Relaxed structures: Fm-3m ScSb(100) on Pn-3m Ag2O(100)

5 cells of ScSb(100) on 4 of Ag2O(100), with [031] along [010]; the film is strained by +1.9% and +1.9% in the plane and −0.5% along its normal. The learned potential PET-MAD placed the film on the substrate, for up to three pairs of terminations. DFT then relaxed up to 6 Å on each side of the interface, with the rest of the substrate held and the rest of the film rigid, and the same atoms of each slab alone.

The interface (80 Ag, 40 O, 20 Sb and 20 Sc atoms), relaxed in r2SCAN+rVV10:
160
Lattice="9.4571 0 0 0 9.4571 0 0 0 46.08" pbc="T T F"
Ag 3.579 1.167 6.874
Ag 8.308 1.167 6.874
Ag 3.579 5.896 6.874
Ag 8.308 5.896 6.874
O 2.055 2.689 7.101
O 6.784 2.689 7.101
O 2.055 7.417 7.101
O 6.784 7.417 7.101
Ag 1.121 1.397 8.372
Ag 5.849 1.397 8.372
Ag 3.346 3.624 8.372
Ag 8.075 3.624 8.372
Ag 1.121 6.126 8.372
Ag 5.849 6.126 8.372
Ag 3.346 8.352 8.372
Ag 8.075 8.352 8.372
O 0.004 0.011 9.461
O 4.733 0.011 9.461
O 0.004 4.739 9.461
O 4.733 4.739 9.461
Ag 3.56 1.176 10.692
Ag 8.288 1.176 10.692
Ag 1.177 3.559 10.676
Ag 5.906 3.559 10.676
Ag 3.56 5.904 10.692
Ag 8.288 5.904 10.692
Ag 1.177 8.288 10.676
Ag 5.906 8.288 10.676
O 2.364 2.364 11.871
O 7.093 2.364 11.871
O 2.364 7.093 11.871
O 7.093 7.093 11.871
Ag 1.182 1.182 13.053
Ag 5.911 1.182 13.053
Ag 3.546 3.546 13.053
Ag 8.275 3.546 13.053
Ag 1.182 5.911 13.053
Ag 5.911 5.911 13.053
Ag 3.546 8.275 13.053
Ag 8.275 8.275 13.053
O 0 0 14.235
O 4.729 0 14.235
O 0 4.729 14.235
O 4.729 4.729 14.235
Ag 3.546 1.182 15.417
Ag 8.275 1.182 15.417
Ag 1.182 3.546 15.417
Ag 5.911 3.546 15.417
Ag 3.546 5.911 15.417
Ag 8.275 5.911 15.417
Ag 1.182 8.275 15.417
Ag 5.911 8.275 15.417
O 2.364 2.364 16.599
O 7.093 2.364 16.599
O 2.364 7.093 16.599
O 7.093 7.093 16.599
Ag 1.182 1.182 17.781
Ag 5.911 1.182 17.781
Ag 3.546 3.546 17.781
Ag 8.275 3.546 17.781
Ag 1.182 5.911 17.781
Ag 5.911 5.911 17.781
Ag 3.546 8.275 17.781
Ag 8.275 8.275 17.781
O 0 0 18.963
O 4.729 0 18.963
O 0 4.729 18.963
O 4.729 4.729 18.963
Ag 3.546 1.182 20.146
Ag 8.275 1.182 20.146
Ag 1.182 3.546 20.146
Ag 5.911 3.546 20.146
Ag 3.546 5.911 20.146
Ag 8.275 5.911 20.146
Ag 1.182 8.275 20.146
Ag 5.911 8.275 20.146
O 2.364 2.364 21.328
O 7.093 2.364 21.328
O 2.364 7.093 21.328
O 7.093 7.093 21.328
Ag 1.182 1.182 22.51
Ag 5.911 1.182 22.51
Ag 3.546 3.546 22.51
Ag 8.275 3.546 22.51
Ag 1.182 5.911 22.51
Ag 5.911 5.911 22.51
Ag 3.546 8.275 22.51
Ag 8.275 8.275 22.51
O 0 0 23.692
O 4.729 0 23.692
O 0 4.729 23.692
O 4.729 4.729 23.692
Ag 1.085 3.13 24.716
Ag 8.458 6.277 24.702
Ag 3.36 1.222 24.812
Ag 6.23 3.78 24.768
Ag 3.931 6.304 24.846
Ag 1.416 8.383 24.808
Ag 6.223 8.526 24.796
Ag 8.356 1.301 24.859
O 7.552 2.795 26.041
Ag 1.54 5.449 25.965
O 7.67 7.692 26.014
O 2.688 7.42 26.189
O 2.2 2.214 26.327
Ag 5.676 1.478 26.409
Ag 3.867 3.717 26.635
Ag 6.241 6.312 26.844
Ag 8.553 4.489 26.928
Ag 4.11 8.876 27.003
Ag 0.155 7.932 27.277
O 5.666 4.457 27.697
Ag 1.717 0.741 27.904
O 0.321 5.833 28.103
Ag 6.567 8.87 28.066
O 8.702 0.327 28.19
Ag 3.26 6.415 28.152
Ag 7.503 2.309 28.277
Ag 1.578 3.587 28.264
Sc 5.981 4.612 29.518
Sc 0.419 5.953 29.97
Sc 8.608 0.224 30.064
O 4.269 0.926 30.165
Sb 7.175 7.122 30.25
Sb 1.75 8.576 30.195
Sb 3.259 4.882 30.334
Sc 4.566 8.447 30.296
Sb 9.204 3.131 30.36
Sc 2.641 1.946 30.517
Sb 6.13 1.905 30.571
Sb 6.39 4.184 33.231
Sb 0.699 6.033 33.25
Sc 7.357 7.006 33.217
Sb 4.517 7.959 33.226
Sb 8.355 0.336 33.317
Sb 2.646 2.23 33.331
Sc 9.213 3.2 33.275
Sc 3.538 5.114 33.253
Sc 1.657 8.817 33.25
Sc 5.552 1.312 33.366
Sc 8.319 0.349 36.244
Sb 5.479 1.295 36.161
Sc 2.645 2.241 36.244
Sb 9.262 3.186 36.161
Sc 6.428 4.132 36.244
Sb 3.588 5.078 36.161
Sc 0.753 6.024 36.244
Sb 7.371 6.969 36.161
Sc 4.536 7.915 36.244
Sb 1.697 8.861 36.161
Sc 5.481 1.3 38.974
Sc 9.264 3.191 38.974
Sc 3.59 5.083 38.974
Sc 7.373 6.974 38.974
Sc 1.699 8.866 38.974
Sb 8.321 0.351 39.248
Sb 2.646 2.243 39.248
Sb 6.429 4.134 39.248
Sb 0.755 6.026 39.248
Sb 4.538 7.917 39.248

The strained slab of Fm-3m ScSb(100) alone (20 Sb and 20 Sc atoms), relaxed in r2SCAN+rVV10:
40
Lattice="9.4571 0 0 0 9.4571 0 0 0 22.4" pbc="T T F"
Sb 5.462 1.272 6.713
Sb 9.245 3.163 6.713
Sb 3.571 5.055 6.713
Sb 7.354 6.946 6.713
Sb 1.679 8.838 6.713
Sc 8.299 0.326 6.968
Sc 2.624 2.218 6.968
Sc 6.407 4.11 6.968
Sc 0.734 6 6.968
Sc 4.516 7.893 6.968
Sc 5.46 1.269 9.688
Sc 9.243 3.161 9.688
Sc 3.569 5.052 9.688
Sc 7.352 6.944 9.688
Sc 1.678 8.835 9.688
Sb 8.297 0.324 9.798
Sb 2.623 2.215 9.798
Sb 6.406 4.106 9.798
Sb 0.732 5.998 9.798
Sb 4.514 7.889 9.798
Sb 5.457 1.266 12.625
Sb 9.24 3.157 12.625
Sb 3.566 5.048 12.625
Sb 7.348 6.94 12.625
Sb 1.674 8.831 12.625
Sc 8.296 0.32 12.709
Sc 2.622 2.212 12.709
Sc 6.405 4.103 12.709
Sc 0.731 5.995 12.709
Sc 4.514 7.886 12.709
Sc 5.459 1.271 15.439
Sc 9.242 3.162 15.439
Sc 3.567 5.054 15.439
Sc 7.35 6.945 15.439
Sc 1.676 8.837 15.439
Sb 8.298 0.322 15.712
Sb 2.624 2.214 15.712
Sb 6.407 4.105 15.712
Sb 0.733 5.997 15.712
Sb 4.515 7.888 15.712
